Relaxed surfaces of GeTcW24Mo3As (P4mm)

Miller indices refer to the conventional cell with roughly a = 3.2 Å, c = 47.0 Å. A slab's termination, or an adsorbate's site, needn't be the most stable one. Unless it was free, the lattice is the bulk crystal's, which may come from another functional.

A (103) slab (4 As, 4 Ge, 12 Mo, 4 Tc and 96 W atoms), relaxed in r2SCAN with the first 42 atoms held:
120
Lattice="3.1736 0 0 0 47.984 0 0 0 27.2123" pbc="T T F"
W 0 0.963 11.705
W 1.587 8.971 11.708
W 0 17.035 11.721
W 1.587 25.107 11.736
W 0 33.179 11.751
Mo 1.587 41.185 11.753
W 0 3.991 12.319
W 1.587 12.071 12.335
W 0 20.137 12.349
As 1.587 43.996 12.322
W 1.587 28.211 12.365
W 0 36.284 12.38
W 0 7.091 12.946
Tc 1.587 47.049 12.94
W 1.587 15.174 12.963
W 0 23.24 12.977
W 1.587 31.314 12.993
W 0 39.391 13.009
Mo 1.587 2.14 13.563
W 0 10.196 13.575
W 1.587 18.274 13.591
W 0 26.343 13.606
W 1.587 34.418 13.621
Mo 0 42.562 13.651
W 1.587 5.234 14.189
W 0 13.301 14.203
W 1.587 21.376 14.219
W 0 29.447 14.234
W 1.587 37.519 14.249
Ge 0 45.465 14.239
W 0 0.333 14.816
W 1.587 8.341 14.818
W 0 16.405 14.832
W 1.587 24.477 14.847
W 0 32.549 14.862
Mo 1.587 40.556 14.864
W 0 3.362 15.429
W 1.587 11.442 15.446
As 1.587 43.366 15.433
W 0 19.507 15.46
W 1.587 27.581 15.475
W 0 35.654 15.491
W 1.587 19.461 7.586
W 0 27.553 7.592
Mo 0 43.587 7.638
Ge 0 47.187 7.752
W 1.587 6.38 8.178
W 0 14.514 8.188
W 1.587 22.629 8.196
W 0 30.62 8.184
W 1.587 38.801 8.248
W 0 17.713 8.612
W 1.587 25.798 8.628
Mo 1.587 41.912 8.628
W 0 1.622 8.739
W 1.587 9.611 8.781
W 0 33.816 8.813
As 1.587 44.983 9.026
W 0 4.642 9.205
W 1.587 12.754 9.218
W 0 20.787 9.225
W 1.587 28.857 9.259
W 0 36.99 9.275
W 0 7.737 9.802
W 1.587 15.805 9.836
W 0 23.87 9.839
W 1.587 31.961 9.84
W 0 40.041 9.897
Tc 1.587 47.619 9.902
Mo 1.587 2.756 10.428
W 0 10.836 10.434
W 1.587 18.893 10.504
W 0 26.959 10.516
W 1.587 35.062 10.474
Mo 0 43.273 10.485
W 1.587 5.854 11.095
W 0 13.929 11.114
W 1.587 38.155 11.145
Ge 0 46.037 11.128
W 1.587 22.005 11.159
W 0 30.069 11.178
W 0 6.469 16.007
W 1.587 30.685 16.049
Tc 1.587 46.425 16.001
W 1.587 14.545 16.052
W 0 22.624 16.071
W 0 38.768 16.111
Mo 1.587 1.531 16.644
W 0 9.583 16.662
W 1.587 17.633 16.735
W 0 25.716 16.745
W 1.587 33.784 16.71
Mo 0 41.921 16.762
W 1.587 4.627 17.318
W 0 12.672 17.329
W 1.587 20.722 17.365
W 0 28.804 17.383
W 1.587 36.85 17.362
Ge 0 44.607 17.561
W 1.587 7.698 17.944
W 0 15.722 17.946
W 0 47.621 17.923
W 1.587 23.799 17.967
W 0 31.893 17.97
Mo 1.587 39.818 18.029
W 0 18.872 18.396
W 1.587 26.948 18.413
W 0 2.694 18.509
W 1.587 10.771 18.554
W 0 34.938 18.602
As 1.587 42.275 18.826
Tc 1.587 45.946 18.915
W 0 5.856 18.972
W 1.587 13.958 18.978
W 0 22.064 18.997
W 1.587 30.119 19.041
W 0 38.064 19.028
Mo 1.587 0.986 19.545
W 0 9.023 19.581
W 1.587 33.185 19.638

A (113) slab (5 As, 5 Ge, 15 Mo, 5 Tc and 120 W atoms), relaxed in r2SCAN with the first 56 atoms held:
150
Lattice="4.4882 0 0 2.2441 47.5094 0 0 0 25.645" pbc="T T F"
W 2.244 38.847 10.735
W 4.488 8.434 10.915
W 2.244 24.426 10.937
W 4.488 40.421 10.96
W 2.244 10.015 11.141
W 4.488 25.994 11.162
Mo 2.244 41.915 11.174
W 4.488 11.569 11.364
W 2.244 27.56 11.386
Mo 4.488 43.623 11.418
W 2.244 13.146 11.59
W 4.488 29.129 11.611
As 2.244 44.754 11.58
W 4.488 14.705 11.813
W 2.244 30.696 11.835
Ge 4.488 46.555 11.838
Tc 4.488 0.328 12.022
W 2.244 16.279 12.038
W 4.488 32.262 12.059
W 2.244 1.926 12.251
W 4.488 17.841 12.262
W 2.244 33.828 12.283
Mo 4.488 3.434 12.466
W 2.244 19.411 12.486
W 4.488 35.398 12.508
W 2.244 4.985 12.688
W 4.488 20.974 12.71
W 2.244 36.964 12.732
W 4.488 6.559 12.914
W 2.244 22.544 12.935
W 4.488 38.529 12.956
W 2.244 8.116 13.137
W 4.488 24.108 13.159
W 2.244 40.103 13.182
W 4.488 9.697 13.363
W 2.244 25.676 13.383
Mo 4.488 41.597 13.395
W 2.244 11.251 13.585
W 4.488 27.242 13.608
Mo 2.244 43.305 13.64
W 4.488 12.828 13.811
W 2.244 28.811 13.832
As 4.488 44.436 13.802
W 2.244 14.387 14.034
W 4.488 30.378 14.056
Ge 2.244 46.237 14.06
Tc 2.244 0.01 14.243
W 4.488 15.961 14.26
W 2.244 31.944 14.281
W 4.488 1.608 14.472
W 2.244 17.523 14.483
W 4.488 33.51 14.505
Mo 2.244 3.116 14.688
W 4.488 19.093 14.708
W 2.244 35.08 14.729
W 4.488 4.667 14.91
Ge 2.244 0.088 7.135
W 4.488 15.526 7.582
W 2.244 31.487 7.608
W 2.244 16.99 7.738
Tc 4.488 1.113 7.823
W 4.488 32.956 7.759
W 4.488 18.55 7.929
W 2.244 34.517 7.943
W 2.244 2.602 7.967
Mo 4.488 4.157 8.125
W 2.244 20.064 8.119
W 4.488 36.012 8.142
W 2.244 5.658 8.363
W 4.488 21.624 8.351
W 2.244 37.567 8.353
As 4.488 44.604 8.457
W 4.488 7.251 8.562
W 2.244 23.17 8.572
W 4.488 39.098 8.6
W 2.244 8.784 8.794
W 4.488 24.74 8.816
W 2.244 40.638 8.82
W 4.488 10.366 9.013
W 2.244 26.319 9.04
Mo 4.488 42.114 9.032
W 2.244 11.91 9.226
W 4.488 27.886 9.253
Mo 2.244 43.836 9.274
W 4.488 13.484 9.391
W 2.244 29.458 9.414
Ge 2.244 46.701 9.444
W 2.244 15.004 9.531
W 4.488 30.98 9.556
W 4.488 16.616 9.825
W 2.244 32.591 9.847
Tc 2.244 0.762 9.911
W 4.488 2.213 10.04
W 2.244 18.176 10.044
W 4.488 34.147 10.067
Mo 2.244 3.808 10.27
W 4.488 19.757 10.272
W 2.244 35.731 10.294
W 4.488 5.32 10.474
W 2.244 21.309 10.493
W 4.488 37.284 10.514
W 2.244 6.904 10.701
W 4.488 22.877 10.72
W 2.244 20.641 14.925
W 4.488 36.623 14.944
W 2.244 6.244 15.13
W 4.488 22.21 15.154
W 2.244 38.187 15.16
W 4.488 7.786 15.35
W 2.244 23.762 15.373
W 4.488 39.745 15.389
W 2.244 9.375 15.581
W 4.488 25.342 15.602
Mo 2.244 41.286 15.631
W 4.488 10.926 15.797
W 2.244 26.903 15.82
Mo 4.488 42.916 15.934
W 2.244 12.542 16.088
W 4.488 28.513 16.113
W 4.488 14.059 16.232
As 2.244 44.187 16.198
W 2.244 30.036 16.251
Tc 2.244 47.351 16.294
W 2.244 15.633 16.393
W 4.488 31.606 16.422
W 2.244 1.355 16.574
W 4.488 17.2 16.605
W 2.244 33.163 16.625
Mo 4.488 2.894 16.846
W 2.244 18.78 16.829
Ge 4.488 46.216 16.806
W 4.488 34.723 16.857
W 2.244 4.409 17.033
W 4.488 20.348 17.074
W 2.244 36.265 17.093
W 4.488 5.963 17.293
W 2.244 21.895 17.295
W 4.488 37.82 17.296
W 2.244 7.491 17.494
W 4.488 23.456 17.527
W 2.244 39.328 17.517
W 4.488 9.009 17.706
W 2.244 24.968 17.716
Mo 4.488 40.796 17.754
W 2.244 10.562 17.882
W 4.488 26.53 17.908
Mo 2.244 42.333 17.95
W 4.488 12.034 18.038
W 2.244 27.994 18.062
As 4.488 43.221 18.713

A (106) slab (4 As, 4 Ge, 12 Mo, 4 Tc and 96 W atoms), relaxed in r2SCAN with the first 46 atoms held:
120
Lattice="3.1736 0 0 0 50.7387 0 0 0 26.2826" pbc="T T F"
W 0 28.486 10.964
Mo 0 45.611 11.05
W 1.587 16.434 11.22
Tc 1.587 50.153 11.177
W 1.587 33.484 11.276
W 0 4.37 11.471
W 0 21.426 11.529
W 0 38.483 11.587
W 1.587 9.377 11.787
W 1.587 26.424 11.841
Mo 1.587 43.416 11.873
W 0 14.365 12.094
W 0 31.422 12.152
Ge 0 48.356 12.161
Mo 1.587 2.322 12.354
W 1.587 19.366 12.407
W 1.587 36.42 12.464
W 0 7.301 12.658
W 0 24.36 12.717
W 0 41.421 12.777
As 1.587 46.074 12.949
W 1.587 12.309 12.974
W 1.587 29.359 13.029
W 0 0.315 13.253
W 0 17.301 13.283
W 0 34.355 13.34
W 1.587 5.248 13.539
W 1.587 22.3 13.595
W 1.587 39.353 13.652
W 0 10.238 13.847
W 0 27.295 13.906
Mo 0 44.419 13.991
Tc 1.587 48.962 14.118
W 1.587 15.243 14.162
W 1.587 32.293 14.217
W 0 3.179 14.413
W 0 20.234 14.471
W 0 37.292 14.529
W 1.587 8.186 14.728
W 1.587 25.233 14.782
Mo 1.587 42.225 14.814
W 0 13.174 15.036
W 0 30.231 15.094
Ge 0 47.165 15.103
Mo 1.587 1.131 15.296
W 1.587 18.175 15.349
W 0 2.518 7.617
W 0 19.598 7.614
W 0 36.662 7.668
W 1.587 7.525 7.859
W 1.587 24.609 7.901
W 1.587 41.723 7.977
Ge 0 49.312 8.019
W 0 12.533 8.156
W 0 29.604 8.206
W 1.587 17.669 8.349
Mo 0 46.627 8.306
Tc 1.587 0.675 8.386
W 1.587 34.735 8.407
W 0 5.59 8.553
W 0 22.694 8.605
W 0 39.757 8.672
W 1.587 10.619 8.86
W 1.587 27.68 8.908
Mo 1.587 44.647 8.944
W 0 15.594 9.186
W 0 32.656 9.241
Mo 1.587 3.519 9.416
W 1.587 20.567 9.445
W 1.587 37.636 9.5
W 0 8.499 9.7
W 0 25.572 9.757
W 0 42.639 9.83
As 1.587 47.612 9.94
W 1.587 13.517 10.006
W 1.587 30.574 10.059
W 0 1.377 10.337
W 0 18.493 10.379
W 0 35.553 10.434
W 1.587 6.433 10.615
W 1.587 23.487 10.667
W 1.587 40.552 10.717
W 0 11.423 10.924
W 1.587 35.221 15.387
W 0 6.12 15.583
W 0 23.172 15.645
W 0 40.23 15.711
W 1.587 11.115 15.878
W 1.587 28.168 15.933
As 1.587 44.936 16.016
W 0 16.087 16.252
W 0 33.132 16.301
W 0 49.791 16.302
W 1.587 4.045 16.497
W 1.587 21.089 16.555
W 1.587 38.113 16.582
W 0 9.039 16.809
W 0 26.091 16.865
Tc 1.587 47.608 16.923
Mo 0 43.222 16.968
W 1.587 14.01 17.073
W 1.587 31.062 17.133
W 0 1.941 17.313
W 0 18.98 17.405
W 0 36.004 17.459
W 1.587 6.92 17.653
W 1.587 23.967 17.707
Mo 1.587 40.881 17.783
W 0 11.937 17.907
W 0 28.989 17.963
Mo 1.587 50.723 18.041
W 1.587 17.057 18.108
Ge 0 45.913 18.088
W 1.587 34.093 18.16
W 0 5.002 18.353
W 0 22.05 18.41
W 0 38.98 18.452
W 1.587 10.01 18.643
W 1.587 27.057 18.697
As 1.587 43.081 19.047

A (103) slab (4 As, 4 Ge, 12 Mo, 4 Tc and 96 W atoms), relaxed in r2SCAN with the first 48 atoms held:
120
Lattice="3.1736 0 0 0 47.984 0 0 0 26.6151" pbc="T T F"
W 0 4.621 11.094
W 1.587 12.701 11.11
W 0 20.766 11.124
W 1.587 28.84 11.14
As 1.587 44.626 11.097
W 0 36.914 11.155
W 0 7.721 11.721
W 1.587 15.803 11.738
Tc 1.587 47.679 11.715
W 0 23.87 11.752
W 1.587 31.943 11.768
W 0 40.021 11.784
Mo 1.587 2.77 12.338
W 0 10.825 12.35
W 1.587 18.904 12.366
W 0 26.973 12.381
W 1.587 35.048 12.396
Mo 0 43.191 12.426
W 1.587 5.864 12.964
W 0 13.93 12.978
W 1.587 22.006 12.994
W 0 30.077 13.009
W 1.587 38.148 13.024
Ge 0 46.094 13.014
W 0 0.963 13.591
W 1.587 8.971 13.593
W 0 17.035 13.607
W 1.587 25.107 13.622
W 0 33.179 13.637
Mo 1.587 41.185 13.639
W 0 3.991 14.204
W 1.587 12.071 14.221
W 0 20.137 14.235
As 1.587 43.996 14.208
W 1.587 28.211 14.25
W 0 36.284 14.266
W 0 7.091 14.832
W 1.587 15.174 14.849
Tc 1.587 47.049 14.826
W 0 23.24 14.863
W 1.587 31.314 14.878
W 0 39.391 14.895
Mo 1.587 2.14 15.448
W 0 10.196 15.46
W 1.587 18.274 15.477
W 0 26.343 15.491
W 1.587 34.418 15.507
Mo 0 42.562 15.536
Mo 1.587 42.185 7.46
As 1.587 44.692 7.477
W 0 2.119 7.617
W 1.587 10.155 7.569
W 0 18.216 7.583
W 1.587 26.286 7.599
W 0 34.35 7.611
W 0 5.263 8.157
W 1.587 13.346 8.174
W 0 21.405 8.187
W 1.587 29.475 8.202
W 0 37.562 8.228
W 0 8.412 8.605
W 1.587 16.476 8.617
W 0 24.546 8.633
W 1.587 32.612 8.649
Tc 1.587 0.491 8.738
W 0 40.686 8.683
Mo 1.587 3.46 9.197
W 0 11.484 9.204
W 1.587 19.551 9.217
W 0 27.622 9.233
W 1.587 35.681 9.241
Mo 0 43.76 9.303
Ge 0 46.547 9.481
W 1.587 6.509 9.819
W 0 14.569 9.838
W 1.587 22.636 9.85
W 0 30.707 9.866
W 1.587 38.751 9.896
W 0 1.524 10.512
W 1.587 9.59 10.496
W 0 17.657 10.511
W 1.587 25.727 10.526
W 0 33.798 10.54
Mo 1.587 41.809 10.531
W 1.587 5.24 16.057
W 0 13.314 16.074
W 1.587 21.385 16.089
W 0 29.459 16.104
W 1.587 37.541 16.111
Ge 0 45.397 16.111
W 1.587 8.33 16.742
W 0 0.252 16.822
W 0 16.405 16.752
W 1.587 24.476 16.766
W 0 32.554 16.783
Mo 1.587 40.605 16.769
W 0 3.317 17.343
W 1.587 11.418 17.367
W 0 19.491 17.383
W 1.587 27.564 17.398
W 0 35.65 17.409
As 1.587 43.429 17.558
Tc 1.587 46.217 17.805
W 0 6.404 17.937
W 1.587 14.495 17.967
W 0 22.567 17.984
W 1.587 30.642 17.996
W 0 38.745 18.004
Mo 1.587 1.442 18.396
W 0 9.563 18.4
W 1.587 17.64 18.415
W 0 25.709 18.428
W 1.587 33.795 18.438
Mo 0 41.765 18.499
W 1.587 4.654 18.967
W 0 12.753 18.999
W 1.587 20.827 19.017
W 0 28.901 19.031
W 1.587 37.006 19.033
Ge 0 44.854 19.376
